Relaxed structures: Fm-3m Ni(100) on I41/amd YSi2(001)

5 cells of Ni(100) on 2 of YSi2(001), with [031] along [1-10]; the film is strained by +1.9% and +1.9% in the plane and −2.1% along its normal. The learned potential PET-MAD placed the film on the substrate, for up to three pairs of terminations. DFT then relaxed up to 6 Å on each side of the interface, with the rest of the substrate held and the rest of the film rigid, and the same atoms of each slab alone.

The interface (Ni35Si16Y8), relaxed in r2SCAN+rVV10:
59
Lattice="3.9527 3.9527 0 -3.9527 3.9527 0 0 0 38.4" pbc="T T F"
Si -1.973 3.947 6.935
Si 1.979 3.947 6.935
Y 0.004 1.974 8.031
Y 0.004 5.926 8.031
Si -1.973 3.949 9.223
Si 1.98 3.949 9.223
Si -1.973 1.973 10.472
Si -1.973 5.926 10.472
Y 0 3.951 11.664
Y 0 7.904 11.664
Si -1.976 1.976 12.781
Si 1.976 1.976 12.781
Si 0 1.976 14.033
Si 0 5.929 14.033
Y -1.98 3.953 15.149
Y 1.974 3.952 15.197
Si -0.006 1.976 16.369
Si -0.004 5.923 16.378
Si -0.172 3.938 17.63
Si -3.805 3.961 17.622
Y 2.006 2.238 18.65
Y 1.924 5.659 18.655
Si -0.628 3.746 19.961
Si -3.372 4.16 19.955
Ni -0.024 1.977 21.195
Ni -2.369 2.73 21.301
Ni 3.029 3.502 21.327
Ni 0.873 4.408 21.331
Ni -1.634 5.179 21.301
Ni 1.537 2.761 23.03
Ni -0.799 3.55 23
Ni -3.205 4.359 23
Ni 2.366 5.149 23.031
Ni -0.026 5.932 23.01
Ni -0.025 1.979 24.705
Ni -2.392 2.773 24.681
Ni 3.14 3.557 24.69
Ni 0.762 4.353 24.689
Ni -1.612 5.137 24.681
Ni 1.556 2.769 26.38
Ni -0.816 3.56 26.38
Ni -3.188 4.351 26.38
Ni 2.346 5.141 26.38
Ni -0.026 5.932 26.38
Ni -0.026 1.979 28.078
Ni -2.397 2.769 28.078
Ni 3.137 3.56 28.078
Ni 0.765 4.351 28.078
Ni -1.607 5.141 28.078
Ni 1.556 2.769 29.776
Ni -0.816 3.56 29.776
Ni -3.188 4.351 29.776
Ni 2.346 5.141 29.776
Ni -0.026 5.932 29.776
Ni -0.026 1.979 31.474
Ni -2.397 2.769 31.474
Ni 3.137 3.56 31.474
Ni 0.765 4.351 31.474
Ni -1.607 5.141 31.474

The strained slab of Fm-3m Ni(100) alone (Ni35), relaxed in r2SCAN+rVV10:
35
Lattice="3.9527 3.9527 0 -3.9527 3.9527 0 0 0 24" pbc="T T F"
Ni -0.026 1.978 6.969
Ni -2.398 2.769 6.969
Ni 3.136 3.559 6.969
Ni 0.764 4.35 6.969
Ni -1.608 5.14 6.969
Ni 1.555 2.769 8.594
Ni -0.817 3.559 8.594
Ni -3.189 4.35 8.594
Ni 2.345 5.14 8.594
Ni -0.027 5.931 8.594
Ni -0.026 1.978 10.308
Ni -2.398 2.769 10.308
Ni 3.136 3.559 10.308
Ni 0.764 4.35 10.308
Ni -1.608 5.14 10.308
Ni 1.555 2.769 12
Ni -0.817 3.559 12
Ni -3.189 4.35 12
Ni 2.345 5.14 12
Ni -0.027 5.931 12
Ni -0.026 1.978 13.698
Ni -2.398 2.769 13.698
Ni 3.136 3.559 13.698
Ni 0.764 4.35 13.698
Ni -1.608 5.14 13.698
Ni 1.555 2.769 15.396
Ni -0.817 3.559 15.396
Ni -3.189 4.35 15.396
Ni 2.345 5.14 15.396
Ni -0.027 5.931 15.396
Ni -0.026 1.978 17.094
Ni -2.398 2.769 17.094
Ni 3.136 3.559 17.094
Ni 0.764 4.35 17.094
Ni -1.608 5.14 17.094
